Relaxed surfaces of Pd5Se4 (I4/m)

Miller indices refer to the conventional cell with roughly a = 9.3 Å, c = 3.8 Å. A slab's termination, or an adsorbate's site, needn't be the most stable one. Unless it was free, the lattice is the bulk crystal's, which may come from another functional.

A (110) slab with O added as an adsorbate (1 O, 20 Pd and 16 Se atoms), relaxed in r2SCAN with the first 18 atoms held:
37
Lattice="1.9094 6.6304 0 -7.6376 0 0 0 0 25.3137" pbc="T T F"
Se -3.819 5.526 5.905
Se 0 5.526 5.905
Pd -3.819 0.579 6.107
Pd 0 0.579 6.107
Se -5.728 2.161 6.537
Se -1.909 2.161 6.537
Pd -5.728 4.454 7.667
Pd -1.909 4.454 7.667
Pd -3.819 6.611 8.171
Pd 0 6.611 8.171
Pd -3.819 2.259 8.544
Pd 0 2.259 8.544
Se -3.819 4.549 9.523
Se 0 4.549 9.523
Se -5.728 1.484 10.158
Se -1.909 1.484 10.158
Pd -5.728 6.143 10.36
Pd -1.909 6.143 10.36
Pd -1.872 0.443 12.419
Pd -5.643 0.474 12.547
Se -5.727 5.187 12.674
Se -1.955 5.224 12.717
Se -0.028 2.053 13.214
Se -3.8 2.062 13.329
Pd 0.06 4.351 14.215
Pd -3.865 4.375 14.321
Pd -7.609 0.056 14.669
Pd -3.367 0.074 14.753
Pd -5.761 2.245 15.035
Pd -1.806 2.335 15.195
Se -1.305 4.483 16.351
Se -5.074 4.137 16.522
Pd -3.276 6.004 16.654
Se -7.045 0.982 16.909
Se -3.441 1.232 16.962
Pd 0.817 5.689 17.016
O -2.295 0.405 17.951

A (110) slab with O added as an adsorbate (1 O, 20 Pd and 16 Se atoms), relaxed in r2SCAN with the first 18 atoms held:
37
Lattice="1.9094 6.6304 0 -7.6376 0 0 0 0 25.3137" pbc="T T F"
Se -3.819 5.526 5.905
Se 0 5.526 5.905
Pd -3.819 0.579 6.107
Pd 0 0.579 6.107
Se -5.728 2.161 6.537
Se -1.909 2.161 6.537
Pd -5.728 4.454 7.667
Pd -1.909 4.454 7.667
Pd -3.819 6.611 8.171
Pd 0 6.611 8.171
Pd -3.819 2.259 8.544
Pd 0 2.259 8.544
Se -3.819 4.549 9.523
Se 0 4.549 9.523
Se -5.728 1.484 10.158
Se -1.909 1.484 10.158
Pd -5.728 6.143 10.36
Pd -1.909 6.143 10.36
Pd -5.697 0.45 12.418
Pd -1.761 0.568 12.52
Se -5.808 5.229 12.679
Se -1.912 5.186 12.757
Se -3.797 2.073 13.027
Se 0.098 2.13 13.46
Pd -3.741 4.239 14.201
Pd -0.02 4.483 14.392
Pd -3.722 0.134 14.565
Pd -5.379 6.54 14.757
Pd -1.684 2.092 15.052
Pd -5.647 2.162 15.088
O -3.466 1.585 16.198
Se -5.244 4.328 16.254
Se -1.288 4.076 16.606
Pd -3.167 5.655 16.791
Pd 0.507 5.782 16.901
Se -6.89 0.778 17.045
Se -3.299 0.5 17.635

A (110) slab with O added as an adsorbate (1 O, 20 Pd and 16 Se atoms), relaxed in r2SCAN with the first 18 atoms held:
37
Lattice="1.9094 6.6304 0 -7.6376 0 0 0 0 25.3137" pbc="T T F"
Se -3.819 5.526 5.905
Se 0 5.526 5.905
Pd -3.819 0.579 6.107
Pd 0 0.579 6.107
Se -5.728 2.161 6.537
Se -1.909 2.161 6.537
Pd -5.728 4.454 7.667
Pd -1.909 4.454 7.667
Pd -3.819 6.611 8.171
Pd 0 6.611 8.171
Pd -3.819 2.259 8.544
Pd 0 2.259 8.544
Se -3.819 4.549 9.523
Se 0 4.549 9.523
Se -5.728 1.484 10.158
Se -1.909 1.484 10.158
Pd -5.728 6.143 10.36
Pd -1.909 6.143 10.36
Pd -5.827 0.694 12.505
Pd -2.069 0.677 12.697
Se -2.027 5.523 12.744
Se -0.126 2.347 12.835
Se -5.902 5.511 12.948
Se -3.888 2.39 13.329
Pd -0.223 4.288 14.271
Pd -4.077 4.571 14.466
Pd 0.072 0.733 14.665
Pd -4.177 0.394 14.771
Pd -2.249 2.546 15.422
Pd -6.018 2.882 15.681
Se -2.176 4.898 16.336
Pd -0.079 6.291 16.268
Pd -4.169 6.396 16.789
Se -4.252 1.597 16.935
Se -0.329 1.618 16.931
Se -6 4.831 17.096
O -6.176 4.482 18.689

A (110) slab (20 Pd and 16 Se atoms), relaxed in r2SCAN with the first 18 atoms held:
36
Lattice="1.9094 6.6304 0 -7.6376 0 0 0 0 25.3137" pbc="T T F"
Se -3.819 5.526 5.905
Se 0 5.526 5.905
Pd -3.819 0.579 6.107
Pd 0 0.579 6.107
Se -5.728 2.161 6.537
Se -1.909 2.161 6.537
Pd -5.728 4.454 7.667
Pd -1.909 4.454 7.667
Pd -3.819 6.611 8.171
Pd 0 6.611 8.171
Pd -3.819 2.259 8.544
Pd 0 2.259 8.544
Se -3.819 4.549 9.523
Se 0 4.549 9.523
Se -5.728 1.484 10.158
Se -1.909 1.484 10.158
Pd -5.728 6.143 10.36
Pd -1.909 6.143 10.36
Pd -5.583 0.525 12.478
Pd -1.771 0.521 12.474
Se -5.758 5.239 12.722
Se -1.943 5.233 12.723
Se -3.765 2.092 13.293
Se 0.054 2.092 13.268
Pd 0.089 4.328 14.341
Pd -3.74 4.334 14.361
Pd -7.228 0.08 14.67
Pd -3.403 0.07 14.675
Pd -5.455 2.2 15.221
Pd -1.625 2.194 15.213
Se -4.932 4.216 16.59
Se -1.118 4.228 16.559
Pd -3.001 5.8 16.754
Pd 0.824 5.792 16.754
Se -6.715 0.84 16.994
Se -2.883 0.845 16.988

A (110) slab with OH added as an adsorbate (1 H, 1 O, 20 Pd and 16 Se atoms), relaxed in r2SCAN with the first 18 atoms held:
38
Lattice="1.9094 6.6304 0 -7.6376 0 0 0 0 25.3137" pbc="T T F"
Se -3.819 5.526 5.905
Se 0 5.526 5.905
Pd -3.819 0.579 6.107
Pd 0 0.579 6.107
Se -5.728 2.161 6.537
Se -1.909 2.161 6.537
Pd -5.728 4.454 7.667
Pd -1.909 4.454 7.667
Pd -3.819 6.611 8.171
Pd 0 6.611 8.171
Pd -3.819 2.259 8.544
Pd 0 2.259 8.544
Se -3.819 4.549 9.523
Se 0 4.549 9.523
Se -5.728 1.484 10.158
Se -1.909 1.484 10.158
Pd -5.728 6.143 10.36
Pd -1.909 6.143 10.36
Pd -5.826 0.499 12.44
Pd -1.983 0.453 12.545
Se -1.824 5.158 12.706
Se -5.709 5.299 12.715
Se -3.881 2.014 13.153
Se -0.026 2.155 13.346
Pd -3.853 4.304 14.152
Pd 0.044 4.43 14.37
Pd -4.162 0.021 14.66
Pd -0.141 0.129 14.76
Pd -5.74 2.292 15.093
Pd -1.978 2.362 15.244
Se -2.53 4.561 16.313
Se -6.398 4.169 16.621
Se -3.869 1.449 16.698
Pd -0.543 5.981 16.733
Se -0.615 0.941 17.073
Pd -4.641 5.735 17.062
O -5.276 0.404 18.03
H -5.803 1.143 18.369

A (110) slab with OH added as an adsorbate (1 H, 1 O, 20 Pd and 16 Se atoms), relaxed in r2SCAN with the first 18 atoms held:
38
Lattice="1.9094 6.6304 0 -7.6376 0 0 0 0 25.3137" pbc="T T F"
Se -3.819 5.526 5.905
Se 0 5.526 5.905
Pd -3.819 0.579 6.107
Pd 0 0.579 6.107
Se -5.728 2.161 6.537
Se -1.909 2.161 6.537
Pd -5.728 4.454 7.667
Pd -1.909 4.454 7.667
Pd -3.819 6.611 8.171
Pd 0 6.611 8.171
Pd -3.819 2.259 8.544
Pd 0 2.259 8.544
Se -3.819 4.549 9.523
Se 0 4.549 9.523
Se -5.728 1.484 10.158
Se -1.909 1.484 10.158
Pd -5.728 6.143 10.36
Pd -1.909 6.143 10.36
Pd -1.912 0.457 12.43
Pd -5.668 0.519 12.563
Se -5.766 5.21 12.672
Se -1.922 5.242 12.713
Se -0.029 2.094 13.248
Se -3.767 2.12 13.305
Pd -3.852 4.448 14.239
Pd 0.008 4.375 14.298
Pd -0.072 0.066 14.677
Pd -3.507 0.093 14.755
Pd -5.717 2.229 15.101
Pd -1.862 2.332 15.289
Se -5.444 4.427 16.303
Se -1.63 4.609 16.352
Pd -3.612 6.166 16.628
Se -3.967 1.481 16.778
Se 0.144 1.167 16.901
Pd 0.424 5.864 17.058
O -2.646 0.491 18.22
H -1.362 6.591 18.734

A (110) slab with OH added as an adsorbate (1 H, 1 O, 20 Pd and 16 Se atoms), relaxed in r2SCAN with the first 18 atoms held:
38
Lattice="1.9094 6.6304 0 -7.6376 0 0 0 0 25.3137" pbc="T T F"
Se -3.819 5.526 5.905
Se 0 5.526 5.905
Pd -3.819 0.579 6.107
Pd 0 0.579 6.107
Se -5.728 2.161 6.537
Se -1.909 2.161 6.537
Pd -5.728 4.454 7.667
Pd -1.909 4.454 7.667
Pd -3.819 6.611 8.171
Pd 0 6.611 8.171
Pd -3.819 2.259 8.544
Pd 0 2.259 8.544
Se -3.819 4.549 9.523
Se 0 4.549 9.523
Se -5.728 1.484 10.158
Se -1.909 1.484 10.158
Pd -5.728 6.143 10.36
Pd -1.909 6.143 10.36
Pd -5.801 0.486 12.414
Pd -1.916 0.453 12.605
Se -5.787 5.207 12.687
Se -1.924 5.23 12.683
Se -3.823 2.069 13.236
Se -0.006 2.121 13.338
Pd -3.897 4.317 14.262
Pd -0.077 4.438 14.305
Pd -7.468 0.046 14.746
Pd -4.19 0.077 14.678
Pd -1.99 2.235 15.178
Pd -5.857 2.38 15.324
Se -2.066 4.565 16.187
Se -5.915 4.667 16.358
Pd -0.204 6.23 16.586
Se -4.017 1.303 16.896
Se -0.262 1.316 16.862
Pd -3.972 6.231 17.009
O -3.769 5.738 18.917
H -3.141 6.346 19.325
